Relaxed structures from a DFT study of interstitial H near the interface of amorphous HfO2 on amorphous InGaZn4O7

They can include metastable forms and reference structures, such as a clean host or a free molecule. Learned potentials proposed many of the starting structures, and made any amorphous part.

A periodic cell (Ga11HHf40In11O157Zn44, net moment 1 μB), relaxed in r2SCAN:
264
Lattice="11 0 0 0 11 0 0 0 26.5684" pbc="T T T"
O 4.338 8.619 0.163
O 10.908 7.116 0.539
O 2.897 6.484 0.695
O 9.688 9.496 0.845
In 1.439 2.49 0.857
O 6.74 8.971 0.915
Zn 7.311 7.111 1.105
Zn 0.139 10.768 1.064
O 6.158 5.55 1.313
Zn 5.89 1.783 1.412
O 1.246 4.454 1.486
Zn 2.828 8.36 1.511
O 1.827 9.953 1.534
O 5.137 10.977 1.524
In 7.967 10.509 1.572
O 10.845 1.551 2.031
Zn 4.417 6.021 1.968
Zn 3.3 0.053 2.167
Zn 10.155 7.932 2.164
O 7.786 1.434 2.306
O 2.608 1.852 2.477
O 5.401 3.241 2.549
Zn 5.513 9.151 2.518
O 8.912 4.123 2.618
Zn 6.931 4.36 2.676
Ga 9.287 2.357 2.762
O 8.414 7.242 2.755
O 4.237 7.795 2.883
Zn 1.477 5.177 3.219
O 3.455 5.404 3.586
O 0.116 6.526 3.612
O 7.04 9.953 3.582
Zn 0.969 1.829 3.736
In 3.741 3.208 3.713
O 10.219 9.181 3.896
O 3.991 10.602 4.013
In 9.079 5.688 4.086
Zn 5.796 0.246 4.392
O 1.729 3.515 4.431
Zn 8.184 8.626 4.373
O 9.927 1.883 4.505
O 2.179 8.375 4.495
O 7.145 4.853 4.592
Ga 3.604 7.034 4.609
Ga 0.4 7.976 4.734
Zn 10.083 10.941 4.719
O 5.05 2.07 5.003
O 1.218 0.271 5.096
Ga 2.724 10.033 5.147
Zn 6.402 3.354 5.462
O 8.325 7.185 5.624
O 5.092 7.368 5.664
O 10.094 4.957 5.829
Zn 1.081 4.671 5.904
Zn 9.552 3.075 6.105
O 2.417 6.132 6.14
Zn 6.584 6.135 6.069
O 8.943 10.45 6.201
O 6.01 10.871 6.4
O 0.139 7.947 6.549
Ga 1.148 1.316 6.661
Zn 4.647 1.364 6.741
Zn 5.437 8.977 6.672
O 7.771 2.408 6.772
O 5.415 4.518 6.811
O 3.324 9.418 6.818
O 0.438 2.971 6.896
Ga 7.685 0.5 7.003
O 2.839 1.043 7.323
Zn 3.76 5.31 7.324
In 9.524 6.572 7.291
Zn 10.289 9.587 7.381
Zn 2.072 7.686 7.48
O 0.144 0.314 7.829
O 7.712 5.485 7.876
O 6.493 8.291 8.245
In 6.591 3.648 8.41
Ga 2.759 10.432 8.402
O 5.111 2.114 8.47
O 2.62 4.218 8.608
Zn 0.68 3.884 8.662
O 10.659 5.516 8.733
O 3.564 6.866 8.735
O 9.482 8.379 8.71
O 7.586 0.243 8.841
O 1.532 9.096 8.796
Zn 3.288 2.471 9.262
Zn 4.757 8.272 9.257
Zn 5.732 0.551 9.487
In 6.887 6.412 9.528
O 4.303 10.133 9.452
Ga 0.404 0.898 9.572
In 7.835 9.268 9.797
O 2.27 0.803 9.865
O 10.995 2.61 9.94
O 5.491 4.896 9.949
In 3.441 5.396 10.284
In 0.063 8.854 10.285
O 7.4 3.114 10.362
Ga 10.368 5.847 10.495
O 10.316 10.819 10.515
Zn 8.114 1.357 10.598
O 6.156 7.968 10.742
O 8.491 6 10.872
O 0.753 6.987 10.944
O 3.362 3.397 11.078
O 5.223 1.209 11.224
Zn 5.436 3.192 11.367
O 9.208 8.577 11.439
O 7.529 10.679 11.399
In 3.526 10.882 11.438
Zn 8.464 4.152 11.659
O 10.495 4.569 11.836
Zn 10.833 2.636 11.877
O 1.751 9.738 11.884
O 3.767 6.742 12.002
Zn 2.151 7.843 12.098
Zn 9.292 10.456 12.189
O 9.092 1.838 12.314
Ga 5.234 7.88 12.365
Zn 8.348 7.241 12.506
Zn 2.71 2.478 12.588
O 4.752 9.627 12.584
H 1.955 4.965 12.79
Zn 6.242 10.979 12.819
O 0.957 1.758 13.233
O 5.085 4.022 13.223
Zn 0.427 5.598 13.287
O 3.741 0.961 13.44
O 6.538 7.064 13.391
Zn 1.054 10.748 13.459
O 8.161 4.21 13.625
Zn 3.392 5.068 13.649
O 1.333 7.402 13.784
O 6.584 1.675 13.915
Ga 8.305 2.37 13.92
O 9.621 6.664 13.913
O 10.158 10.089 13.856
Zn 6.427 5.122 14
O 7.05 9.68 14.339
Zn 10.647 8.257 14.37
O 2.896 3.173 14.49
Zn 4.031 10.334 14.644
Hf 4.83 2.306 14.742
O 10.876 4.307 14.816
O 4.418 8.356 14.864
O 2.035 10.015 15.017
O 9.356 1.609 15.247
Hf 1.062 2.759 15.154
Hf 8.668 10.438 15.334
Hf 9.187 5.313 15.418
O 3.03 5.89 15.429
Hf 2.511 7.831 15.411
Hf 6.457 7.979 15.469
O 7.196 5.997 15.645
O 8.451 8.413 16.046
O 4.717 0.739 16.061
O 5.097 3.838 16.058
O 0.58 8.061 16.208
O 8.139 3.809 16.294
O 0.911 1.256 16.452
O 7.489 0.539 16.556
O 10.175 10.099 16.597
O 1.847 3.564 16.89
Hf 1.2 10.263 16.965
Hf 3.413 4.838 17.148
O 5.218 6.515 17.057
O 5.88 9.107 17.059
O 9.741 6.096 17.191
O 2.816 8.83 17.24
Hf 8.679 2.096 17.293
Hf 6.545 4.76 17.424
Hf 9.967 8.107 17.454
Hf 5.804 0.104 17.699
O 10.224 3.568 18.109
Hf 4.415 7.961 18.197
O 2.045 0.606 18.352
O 10.075 1.075 18.39
Hf 0.851 2.372 18.449
O 7.193 2.913 18.383
O 2.914 6.306 18.434
O 4.835 4.289 18.543
O 0.198 9.425 18.669
O 7.609 5.872 18.794
O 8.635 8.698 18.909
O 7.438 0.343 19.021
O 4.696 9.905 18.98
O 5.029 1.516 19.227
Hf 9.493 5.159 19.25
O 2.222 3.799 19.339
O 0.241 6.891 19.413
Hf 9.281 10.629 19.612
O 5.538 7.439 19.851
Hf 4.111 3.249 20.116
Hf 1.767 5.67 20.175
Hf 7.571 7.7 20.309
Hf 7.14 2.019 20.369
O 8.591 3.663 20.411
Hf 0.963 8.741 20.401
O 0.567 2.003 20.486
O 2.3 10.354 20.459
Hf 4.289 10.986 20.567
O 10.873 4.694 20.771
O 2.634 7.601 20.762
O 8.91 1.136 20.9
O 8.911 6.434 20.97
O 5.822 3.435 21.143
O 10.807 10.347 21.075
O 3.277 1.67 21.215
O 3.536 5.049 21.237
O 8.275 9.523 21.291
O 6.091 0.524 21.442
Hf 9.982 2.752 21.569
Hf 4.612 7.367 21.697
Hf 1.511 0.731 21.826
O 4.611 9.456 21.905
O 10.881 7.994 22.083
O 6.624 8.007 22.174
O 1.331 5.921 22.36
Hf 10.139 5.907 22.526
O 7.762 2.531 22.686
O 5.71 5.895 22.659
Hf 6.493 10.053 22.745
Hf 9.793 9.867 22.849
O 10.786 1.171 22.942
O 1.674 3.262 22.959
Hf 6.48 4.075 23.007
O 1.639 9.728 22.952
O 10.233 3.937 23.218
Hf 2.898 4.685 23.185
O 3.518 7.239 23.399
Hf 1.499 7.728 23.442
O 8.218 5.486 23.47
O 8.203 10.88 23.576
O 4.566 3.488 23.654
O 2.301 1.003 23.778
O 8.774 8.259 23.779
Hf 7.037 7.082 24.108
O 5.658 0.583 24.235
Hf 0.483 2.47 24.495
O 10.911 6.728 24.471
O 5.985 8.887 24.524
Hf 7.698 1.513 24.665
O 10.749 9.66 24.695
Hf 4.004 1.88 24.859
Zn 9.082 4.138 24.93
O 2.414 5.652 24.912
O 7.133 3.579 25.001
Hf 1.794 10.436 24.979
O 9.49 2.081 25.112
O 5.538 6.113 25.272
O 2.106 8.42 25.265
Hf 3.845 7.159 25.511
O 2.338 2.906 25.59
Hf 9.806 8.097 25.635
O 10.923 4.105 25.747
O 3.601 0.024 25.772
O 8.145 7.004 25.907
O 0.768 0.864 26.047
Hf 5.499 10.181 26.085
O 7.223 0.4 26.326
Zn 5.852 4.395 26.289
O 5.055 2.594 26.376
Hf 1.041 5.625 26.434

A periodic cell (Ga11HHf40In11O157Zn44, charge -1), relaxed in r2SCAN:
264
Lattice="11 0 0 0 11 0 0 0 26.5684" pbc="T T T"
O 4.357 8.601 0.106
O 2.919 6.449 0.645
O 10.911 7.094 0.552
In 1.447 2.516 0.838
O 6.726 8.963 0.926
O 9.68 9.477 0.889
Zn 7.302 7.107 1.133
Zn 0.095 10.795 1.064
O 6.143 5.543 1.306
O 1.85 9.974 1.321
Zn 5.86 1.789 1.444
Zn 2.84 8.361 1.449
O 1.247 4.474 1.46
O 5.137 10.974 1.503
In 7.954 10.498 1.604
O 10.824 1.574 2.011
Zn 4.396 5.998 1.976
Zn 3.285 0.052 2.126
Zn 10.139 7.913 2.194
O 7.764 1.446 2.289
O 2.595 1.851 2.461
Zn 5.498 9.142 2.542
O 5.355 3.251 2.562
O 8.87 4.132 2.655
Zn 6.893 4.361 2.696
Ga 9.263 2.366 2.768
O 8.388 7.258 2.781
O 4.192 7.793 2.851
Zn 1.43 5.173 3.213
O 3.416 5.41 3.594
O 0.085 6.524 3.63
O 7.013 9.962 3.583
Zn 0.95 1.843 3.713
In 3.704 3.21 3.749
O 10.241 9.182 3.896
O 3.965 10.568 3.975
In 9.02 5.712 4.119
Zn 5.757 0.257 4.383
O 1.677 3.529 4.424
O 9.929 1.886 4.501
O 2.167 8.365 4.537
Zn 8.188 8.706 4.47
O 7.066 4.89 4.608
Ga 3.575 7.025 4.615
Zn 10.127 10.949 4.707
Ga 0.384 7.965 4.762
O 5.007 2.064 5.029
O 1.249 0.303 5.083
Ga 2.721 10.034 5.16
Zn 6.354 3.369 5.473
O 8.271 7.204 5.665
O 5.046 7.395 5.663
Zn 1.046 4.693 5.914
O 10.05 4.972 5.856
Zn 9.555 3.077 6.1
Zn 6.516 6.154 6.089
O 8.877 10.382 6.084
O 2.392 6.111 6.224
O 5.986 10.852 6.38
Ga 1.175 1.356 6.641
O 0.1 7.952 6.577
O 7.76 2.421 6.716
Zn 5.353 8.984 6.712
Zn 4.672 1.331 6.785
Ga 7.677 0.507 6.909
O 0.446 3.002 6.935
O 5.345 4.514 6.873
O 3.268 9.477 6.879
In 9.472 6.573 7.32
Zn 10.189 9.583 7.343
O 2.846 1.123 7.392
Zn 3.696 5.298 7.467
Zn 1.998 7.691 7.533
O 0.095 0.309 7.722
O 7.649 5.525 7.947
O 6.342 8.339 8.32
In 6.608 3.645 8.388
O 5.219 2.029 8.537
Ga 2.675 10.47 8.471
O 7.706 0.283 8.735
Zn 0.63 3.898 8.719
O 9.401 8.41 8.738
O 10.698 5.599 8.766
O 3.473 6.909 8.831
O 2.595 4.157 8.875
O 1.488 9.09 8.886
Zn 3.315 2.378 9.217
Zn 4.632 8.365 9.394
Ga 0.257 0.949 9.455
Zn 5.806 0.528 9.593
In 6.725 6.448 9.57
O 4.231 10.271 9.592
O 2.062 0.798 9.837
In 7.703 9.341 9.768
O 10.706 2.62 9.882
O 5.323 4.917 10.044
In 10.904 8.946 10.27
Zn 8.312 1.424 10.368
O 7.372 3.152 10.415
In 3.276 5.514 10.429
O 10.115 10.905 10.399
Ga 10.267 5.916 10.496
O 6.065 8.018 10.836
O 8.407 6.119 10.896
O 6.99 0.016 11.124
O 4.018 2.17 11.098
O 0.486 7.146 11.166
Zn 5.571 3.381 11.337
In 3.405 0.052 11.513
O 8.93 8.865 11.508
Zn 8.409 4.266 11.671
Zn 10.801 2.663 11.841
O 10.411 4.589 11.799
O 1.669 9.875 11.956
O 2.256 4.661 12.134
O 3.713 6.928 12.143
Zn 2.095 8.011 12.08
Zn 9.251 10.694 12.176
O 9.087 1.699 12.297
Zn 2.723 2.724 12.481
Zn 8.208 7.376 12.5
Ga 5.185 8.008 12.501
O 4.762 9.8 12.619
Zn 6.43 10.813 12.971
Zn 0.613 5.562 13.063
O 0.989 1.885 13.187
O 5.164 4.038 13.162
O 3.718 1.003 13.514
O 6.478 7.085 13.475
O 8.191 4.16 13.631
Zn 3.562 5.223 13.55
Zn 1.049 10.902 13.57
O 6.562 1.638 13.82
O 1.322 7.396 13.781
O 10.181 10.14 13.782
Ga 8.286 2.307 13.88
O 9.477 6.767 13.905
Zn 6.457 5.115 14.049
Zn 10.624 8.284 13.957
O 7.259 9.63 14.334
O 2.994 3.291 14.473
Hf 4.843 2.308 14.69
O 0.002 4.456 14.717
Zn 4.072 10.391 14.651
O 4.509 8.412 14.835
O 2.061 9.997 15.03
Hf 1.167 2.877 15.105
O 9.299 1.525 15.205
Hf 9.245 5.328 15.339
O 3.158 5.966 15.319
Hf 2.59 7.915 15.353
Hf 8.829 10.315 15.423
Hf 6.522 7.916 15.561
O 7.256 5.964 15.672
O 5.21 3.892 15.975
O 4.818 0.785 16.072
O 0.854 1.327 16.249
O 8.464 8.392 16.229
O 8.236 3.793 16.254
O 10.581 9.672 16.322
O 0.813 7.282 16.391
H 0.812 6.331 16.549
O 7.635 0.384 16.651
O 1.919 3.659 16.881
Hf 3.535 4.891 17.027
O 5.279 6.565 17.014
O 5.889 9.109 17.079
Hf 1.396 10.473 17.063
Hf 8.799 2.083 17.228
O 9.749 6.009 17.185
O 2.843 8.874 17.187
Hf 6.637 4.691 17.409
Hf 10.139 8.019 17.508
Hf 5.871 0.094 17.722
O 10.231 3.461 18.122
O 10.147 0.865 18.231
Hf 4.432 7.967 18.207
O 2.17 0.761 18.348
O 7.254 2.82 18.317
Hf 0.991 2.351 18.425
O 2.983 6.291 18.377
O 4.88 4.259 18.472
O 0.386 9.405 18.619
O 7.632 5.829 18.785
O 8.816 8.639 18.953
O 4.664 9.922 18.962
O 7.419 0.232 19.114
O 5.096 1.513 19.247
Hf 9.52 5.111 19.23
O 0.253 6.851 19.329
O 2.242 3.782 19.369
Hf 9.306 10.616 19.628
O 5.589 7.452 19.829
Hf 4.146 3.232 20.073
Hf 1.793 5.655 20.148
Hf 7.628 7.691 20.308
Hf 7.153 1.99 20.368
O 8.607 3.651 20.394
Hf 1.028 8.763 20.408
O 0.574 1.968 20.453
Hf 4.309 10.978 20.582
O 2.683 7.567 20.703
O 2.361 10.286 20.658
O 8.955 1.156 20.844
O 10.902 4.683 20.751
O 8.934 6.399 20.958
O 5.851 3.442 21.108
O 10.826 10.324 21.066
O 3.31 1.677 21.206
O 3.557 5.024 21.227
O 8.296 9.509 21.303
O 6.106 0.529 21.474
Hf 10.024 2.756 21.543
Hf 4.651 7.34 21.685
Hf 1.537 0.753 21.843
O 4.693 9.423 21.876
O 10.926 7.948 22.059
O 6.679 7.954 22.163
O 1.366 5.89 22.334
Hf 10.151 5.903 22.526
O 7.772 2.512 22.66
O 5.714 5.87 22.659
Hf 6.569 10.015 22.715
O 10.785 1.16 22.928
O 1.659 3.173 22.885
Hf 9.888 9.838 22.896
Hf 6.489 4.049 22.996
Hf 2.881 4.599 23.148
O 1.491 9.705 23.062
O 10.255 3.936 23.202
O 3.561 7.328 23.389
O 8.236 5.467 23.467
Hf 1.527 7.68 23.461
O 4.573 3.447 23.621
O 8.263 10.866 23.554
O 2.311 0.951 23.804
O 8.835 8.221 23.771
Hf 7.07 7.065 24.113
O 5.695 0.578 24.241
Hf 0.484 2.442 24.492
O 10.927 6.712 24.479
O 6.063 8.888 24.504
Hf 7.714 1.477 24.653
O 2.418 5.66 24.827
O 10.691 9.71 24.815
Hf 4.025 1.848 24.856
Zn 9.094 4.115 24.914
O 7.139 3.551 24.986
O 9.502 2.081 25.103
Hf 1.789 10.403 25.068
O 5.565 6.089 25.254
O 2.076 8.369 25.297
O 2.357 2.925 25.542
Hf 3.875 7.131 25.481
O 10.946 4.099 25.725
Hf 9.812 8.09 25.673
O 3.633 0.008 25.765
O 8.141 7.01 25.923
O 0.772 0.901 26.053
Hf 5.536 10.169 26.075
O 7.275 0.356 26.308
Zn 5.871 4.375 26.292
O 5.058 2.581 26.377
Hf 1.058 5.637 26.396

A periodic cell (Ga11HHf40In11O157Zn44, charge +1), relaxed in r2SCAN:
264
Lattice="11 0 0 0 11 0 0 0 26.5684" pbc="T T T"
O 4.387 8.587 0.123
O 2.947 6.447 0.645
O 10.945 7.105 0.559
In 1.501 2.505 0.841
O 6.76 8.95 0.928
O 9.711 9.484 0.888
Zn 7.333 7.094 1.121
Zn 0.144 10.781 1.052
O 6.169 5.534 1.318
Zn 5.894 1.775 1.446
Zn 2.857 8.348 1.441
O 1.862 9.952 1.432
O 1.289 4.462 1.468
O 5.169 10.958 1.53
In 7.977 10.494 1.594
O 10.867 1.567 2.014
Zn 4.419 5.999 1.97
Zn 3.32 0.034 2.147
Zn 10.165 7.917 2.189
O 7.802 1.431 2.299
O 2.635 1.839 2.469
Zn 5.526 9.124 2.524
O 5.404 3.223 2.596
O 8.901 4.115 2.663
Zn 6.926 4.349 2.693
Ga 9.302 2.35 2.758
O 8.42 7.243 2.786
O 4.218 7.785 2.868
Zn 1.466 5.159 3.216
O 3.447 5.396 3.599
O 7.036 9.944 3.589
Zn 0.983 1.819 3.708
In 3.734 3.195 3.743
O 0.111 6.497 3.655
O 10.248 9.161 3.923
O 3.977 10.564 4.009
In 9.047 5.691 4.113
Zn 5.772 0.21 4.405
O 1.713 3.502 4.431
Zn 8.196 8.665 4.439
O 9.949 1.866 4.504
O 7.096 4.865 4.621
Ga 3.595 7.022 4.603
O 2.179 8.349 4.563
Zn 10.122 10.933 4.713
Ga 0.399 7.944 4.776
O 5.025 2.044 5.044
O 1.262 0.288 5.088
Ga 2.727 10.02 5.171
Zn 6.367 3.346 5.467
O 8.273 7.186 5.669
O 5.033 7.367 5.705
Zn 1.042 4.666 5.899
O 10.046 4.94 5.858
Zn 9.554 3.045 6.095
Zn 6.519 6.137 6.07
O 8.885 10.403 6.113
O 2.368 6.081 6.207
O 5.982 10.821 6.407
Ga 1.187 1.33 6.642
O 0.098 7.938 6.591
O 7.76 2.407 6.744
Zn 4.676 1.304 6.787
Zn 5.308 8.947 6.799
Ga 7.662 0.489 6.944
O 0.453 2.971 6.923
O 5.361 4.489 6.874
O 3.249 9.476 6.899
In 9.47 6.556 7.305
O 2.856 1.121 7.407
Zn 3.723 5.321 7.412
Zn 10.168 9.558 7.354
Zn 2.006 7.674 7.541
O 0.136 0.256 7.724
O 7.643 5.514 7.969
In 6.598 3.65 8.415
O 6.279 8.337 8.391
O 5.231 2.025 8.532
Ga 2.659 10.454 8.492
Zn 0.649 3.884 8.696
O 10.708 5.58 8.711
O 3.517 6.879 8.724
O 7.68 0.261 8.762
O 9.378 8.393 8.755
O 2.6 4.156 8.883
O 1.494 9.059 8.926
Zn 3.31 2.37 9.199
Ga 0.241 0.933 9.443
Zn 5.763 0.524 9.614
In 6.737 6.499 9.564
Zn 4.566 8.316 9.619
O 4.199 10.254 9.628
O 2.044 0.799 9.833
O 10.658 2.608 9.796
In 7.698 9.361 9.827
O 5.378 4.926 10.057
In 10.895 8.952 10.292
O 7.373 3.112 10.426
In 3.322 5.548 10.38
Ga 10.264 5.924 10.427
O 10.082 10.928 10.406
Zn 8.284 1.35 10.458
O 8.436 6.121 10.852
O 6.25 8.061 10.903
O 6.914 0.032 11.137
O 4.02 2.17 11.062
O 0.501 7.113 11.109
Zn 5.556 3.367 11.356
In 3.357 0.044 11.53
O 3.751 7.345 11.526
O 8.993 8.895 11.517
Zn 8.426 4.282 11.601
Zn 10.734 2.627 11.74
O 10.46 4.57 11.717
O 1.561 9.937 11.966
O 2.446 4.735 12.133
Zn 2.082 8.103 12.071
Zn 9.439 10.638 12.294
O 9.092 1.599 12.38
Zn 2.705 2.705 12.435
Zn 8.261 7.406 12.494
Ga 5.195 8.02 12.525
O 4.76 9.812 12.63
Zn 0.718 5.603 12.823
O 0.969 1.89 12.987
Zn 6.434 10.852 13.002
O 5.134 3.971 13.216
O 6.508 6.999 13.369
O 3.753 0.975 13.457
O 8.228 4.169 13.535
O 1.49 7.218 13.682
Zn 1.063 10.833 13.713
Zn 3.454 4.918 13.845
O 6.628 1.659 13.909
Ga 8.346 2.345 13.943
Zn 6.479 5.098 13.907
O 9.479 6.722 13.884
O 10.186 9.97 13.959
Zn 10.784 8.08 14.301
O 7.149 9.533 14.3
O 2.844 3.119 14.442
O 4.505 8.112 14.629
Zn 4.08 10.286 14.572
Hf 4.79 2.248 14.705
O 0.224 4.673 14.722
O 2.224 9.708 14.904
Hf 0.928 2.579 15.014
O 9.74 2.186 15.202
H 0.873 5.162 15.266
Hf 9.167 5.292 15.293
Hf 2.604 7.708 15.398
O 2.902 5.697 15.523
Hf 6.453 7.83 15.495
Hf 8.755 10.084 15.469
O 1.032 0.763 15.597
O 7.202 5.91 15.581
O 4.817 0.676 16.012
O 4.97 3.787 16.077
O 0.654 7.816 16.114
O 8.045 3.786 16.204
O 8.452 8.25 16.177
O 7.727 0.541 16.411
O 10.312 9.897 16.709
O 1.692 3.287 16.797
Hf 1.369 10.224 16.921
O 5.325 6.599 16.983
O 5.902 9.125 16.982
O 9.75 5.953 17.061
Hf 8.782 2.161 17.227
Hf 3.287 4.586 17.219
O 2.936 8.754 17.162
Hf 6.548 4.741 17.382
Hf 10.212 7.9 17.547
Hf 5.898 0.076 17.645
O 1.963 0.683 18.101
O 10.213 3.503 18.101
Hf 4.473 7.927 18.202
O 10.182 1.001 18.272
O 7.266 2.887 18.336
O 2.958 6.24 18.38
Hf 0.885 2.271 18.532
O 4.867 4.293 18.526
O 7.652 5.834 18.724
O 0.531 9.217 18.67
O 7.51 0.285 18.942
O 8.829 8.644 18.933
O 4.733 9.925 18.926
O 5.124 1.511 19.199
O 2.307 3.809 19.173
Hf 9.527 5.104 19.202
O 0.152 6.637 19.167
Hf 9.344 10.606 19.568
O 5.62 7.44 19.838
Hf 4.192 3.251 20.116
Hf 1.782 5.658 20.111
Hf 7.195 2.008 20.307
Hf 7.662 7.703 20.298
O 8.612 3.652 20.424
Hf 4.385 0.004 20.549
O 0.61 2.018 20.529
Hf 1.145 8.881 20.5
O 2.42 10.393 20.624
O 2.705 7.547 20.681
O 8.964 1.139 20.816
O 10.907 4.659 20.778
O 8.941 6.397 20.954
O 10.852 10.382 21.047
O 5.898 3.425 21.12
O 3.36 1.703 21.187
O 3.508 4.939 21.223
O 8.331 9.528 21.271
O 6.18 0.525 21.421
Hf 9.98 2.751 21.599
Hf 4.691 7.375 21.695
Hf 1.591 0.811 21.89
O 4.723 9.449 21.862
O 10.954 7.947 22.043
O 6.71 7.98 22.168
O 1.38 5.883 22.338
Hf 10.173 5.894 22.503
O 5.738 5.875 22.632
O 7.849 2.531 22.689
Hf 6.602 10.032 22.711
O 1.669 3.117 22.899
Hf 9.912 9.863 22.872
O 10.816 1.134 22.978
Hf 6.527 4.062 22.997
O 1.549 9.688 22.988
O 10.275 3.935 23.242
Hf 2.871 4.569 23.156
O 3.577 7.327 23.379
O 8.254 5.473 23.464
Hf 1.536 7.661 23.468
O 4.595 3.461 23.628
O 8.29 10.878 23.556
O 2.422 0.923 23.789
O 8.852 8.249 23.774
Hf 7.103 7.079 24.109
O 5.72 0.594 24.229
Hf 0.476 2.454 24.53
O 10.943 6.71 24.487
O 6.07 8.895 24.502
Hf 7.74 1.485 24.664
O 2.428 5.67 24.826
O 10.756 9.694 24.778
Hf 4.071 1.853 24.867
Zn 9.104 4.139 24.936
O 7.158 3.556 24.991
Hf 1.835 10.404 25.02
O 9.518 2.081 25.156
O 5.596 6.094 25.248
O 2.123 8.388 25.287
O 2.372 2.926 25.532
Hf 3.903 7.131 25.471
Hf 9.844 8.097 25.661
O 3.659 0.011 25.796
O 10.955 4.106 25.755
O 8.177 7.007 25.918
O 0.822 0.882 26.049
Hf 5.553 10.159 26.08
O 7.278 0.359 26.317
Zn 5.892 4.383 26.286
O 5.081 2.591 26.403
Hf 1.081 5.636 26.407
